Relaxed structures: ScIr6Si4

One point defect at a time was put into ScIr6Si4: Ir vacancy (11-fold site); Ir vacancy (4-fold site). The perfect cell has 33 atoms. Its lattice was held, and the atoms relaxed.

A neutral Ir vacancy (11-fold site) in ScIr6Si4 (P-6m2), 33-atom cell, relaxed in r2SCAN (VASP):
32
Lattice="3.4944 6.0525 -3.7587 3.4944 -6.0525 -3.7587 -6.9888 0 -3.7587" pbc="T T T"
Ir 1.265 -3.139 -7.514
Si -3.342 -2.105 -7.517
Si 3.471 -2.037 -7.506
Sc 0.027 -0.023 -7.494
Ir -3.462 0.392 -7.528
Ir 3.483 0.419 -7.533
Ir -2.116 2.827 -7.502
Si -1.486 -4.881 -5.677
Si 1.416 -4.871 -5.666
Si -0.003 -2.314 -5.673
Ir -4.909 -1.212 -5.673
Ir -2.049 -1.164 -5.654
Ir -3.477 -3.668 -5.648
Ir 3.478 -3.696 -5.622
Ir 2.089 -1.195 -5.603
Ir 4.932 -1.208 -5.629
Si -4.986 1.159 -5.603
Si -2.062 1.21 -5.61
Si 2.051 1.18 -5.644
Si 4.976 1.162 -5.638
Ir 0.009 2.37 -5.646
Si -3.505 3.727 -5.6
Si 3.498 3.686 -5.632
Ir -1.42 4.855 -5.638
Ir 1.446 4.86 -5.63
Ir -1.363 -3.196 -3.821
Si -3.489 -1.988 -3.77
Sc -6.956 -0.012 -3.782
Sc 0.031 -0.018 -3.759
Ir -3.638 0.474 -3.762
Ir 1.424 -3.25 -3.748
Ir 2.086 2.778 -3.697

A neutral Ir vacancy (11-fold site) in ScIr6Si4 (P-6m2), 33-atom cell, relaxed in PBEsol (VASP):
32
Lattice="3.4808 6.0289 -3.7517 3.4808 -6.0289 -3.7517 -6.9615 0 -3.7517" pbc="T T T"
Ir 1.268 -3.131 -7.5
Si -3.307 -2.11 -7.503
Si 3.456 -2.027 -7.494
Sc 0.04 -0.007 -7.483
Ir -3.451 0.386 -7.511
Ir 3.469 0.418 -7.52
Ir -2.108 2.815 -7.487
Si -1.478 -4.851 -5.674
Si 1.407 -4.851 -5.657
Si -0.009 -2.31 -5.67
Ir -4.887 -1.207 -5.666
Ir 3.46 -3.677 -5.617
Ir -3.469 -3.648 -5.631
Ir -2.048 -1.158 -5.638
Ir 2.082 -1.193 -5.589
Ir 4.905 -1.2 -5.624
Si -4.966 1.163 -5.585
Si -2.057 1.207 -5.598
Si 2.048 1.178 -5.632
Si 4.949 1.162 -5.628
Ir 0.009 2.366 -5.635
Si -3.499 3.706 -5.581
Si 3.485 3.667 -5.623
Ir -1.417 4.837 -5.628
Ir 1.436 4.838 -5.62
Ir -1.358 -3.185 -3.812
Si -3.478 -1.98 -3.761
Sc -6.935 -0.031 -3.773
Sc 0.038 -0.022 -3.752
Ir -3.616 0.468 -3.755
Ir 1.421 -3.233 -3.744
Ir 2.079 2.768 -3.692

A neutral Ir vacancy (4-fold site) in ScIr6Si4 (P-6m2), 33-atom cell, relaxed in r2SCAN (VASP):
32
Lattice="3.4944 6.0525 -3.7587 3.4944 -6.0525 -3.7587 -6.9888 0 -3.7587" pbc="T T T"
Sc -0.05 -0.018 -11.198
Ir -1.384 -3.199 -7.514
Si -3.535 -1.999 -7.455
Sc -0.004 0.002 -7.517
Ir 3.504 0.378 -7.512
Ir 2.078 2.798 -7.521
Ir -2.116 2.855 -7.525
Ir -3.491 -3.653 -5.651
Si -2.039 1.154 -5.653
Ir -0.01 2.372 -5.664
Ir -1.44 4.88 -5.674
Ir 1.511 4.869 -5.669
Si -1.452 -4.865 -5.641
Si 1.467 -4.882 -5.638
Ir 3.528 -3.743 -5.607
Si -0.007 -2.362 -5.635
Ir -2.076 -1.202 -5.625
Ir 2.042 -1.193 -5.603
Ir 4.929 -1.177 -5.612
Si -4.871 1.173 -5.63
Si 2.041 1.173 -5.642
Si 4.97 1.189 -5.623
Si 3.537 3.632 -5.646
Si -3.49 3.698 -5.634
Ir 1.374 -3.216 -3.757
Si -3.53 -1.992 -3.821
Sc -0.01 0.053 -3.837
Ir -3.517 0.418 -3.76
Ir 3.458 0.405 -3.751
Ir -2.07 2.829 -3.764
Ir 2.086 2.83 -3.759
Si 0.009 4.03 -3.759

A neutral Ir vacancy (4-fold site) in ScIr6Si4 (P-6m2), 33-atom cell, relaxed in PBEsol (VASP):
32
Lattice="3.4808 6.0289 -3.7517 3.4808 -6.0289 -3.7517 -6.9615 0 -3.7517" pbc="T T T"
Sc -0.059 -0.018 -11.176
Ir -1.382 -3.192 -7.502
Sc -0.002 0.001 -7.503
Ir 3.489 0.377 -7.497
Ir -2.105 2.84 -7.507
Ir 2.073 2.793 -7.505
Si -3.525 -1.991 -7.437
Ir -0.008 2.372 -5.656
Ir 1.501 4.847 -5.658
Ir -1.43 4.858 -5.66
Si 1.457 -4.861 -5.628
Si -1.445 -4.844 -5.629
Ir 3.515 -3.723 -5.598
Ir -3.479 -3.637 -5.637
Si -0.008 -2.355 -5.626
Ir -2.071 -1.197 -5.618
Ir 2.039 -1.19 -5.595
Ir 4.904 -1.179 -5.6
Si -4.862 1.141 -5.62
Si -2.033 1.155 -5.642
Si 2.037 1.173 -5.633
Si 4.945 1.183 -5.613
Si 3.543 3.64 -5.635
Si -3.478 3.678 -5.623
Ir 1.372 -3.208 -3.753
Si -3.519 -1.98 -3.819
Sc -0.014 0.06 -3.831
Ir -3.497 0.416 -3.751
Ir -2.062 2.819 -3.758
Ir 2.082 2.817 -3.752
Si 0.011 4.013 -3.752
Ir 3.449 0.403 -3.749
